Relaxed crystal structures

YNiSi (Pnma), relaxed in PBEsol:
{"group": "Pnma", "cell": {"a": 6.804, "b": 4.116, "c": 7.078}, "sites": [["Y", "4c", -0.0096, 0.25, 0.699], ["Ni", "4c", 0.1853, 0.25, 0.0827], ["Si", "4c", 0.3115, 0.25, 0.4117]]}
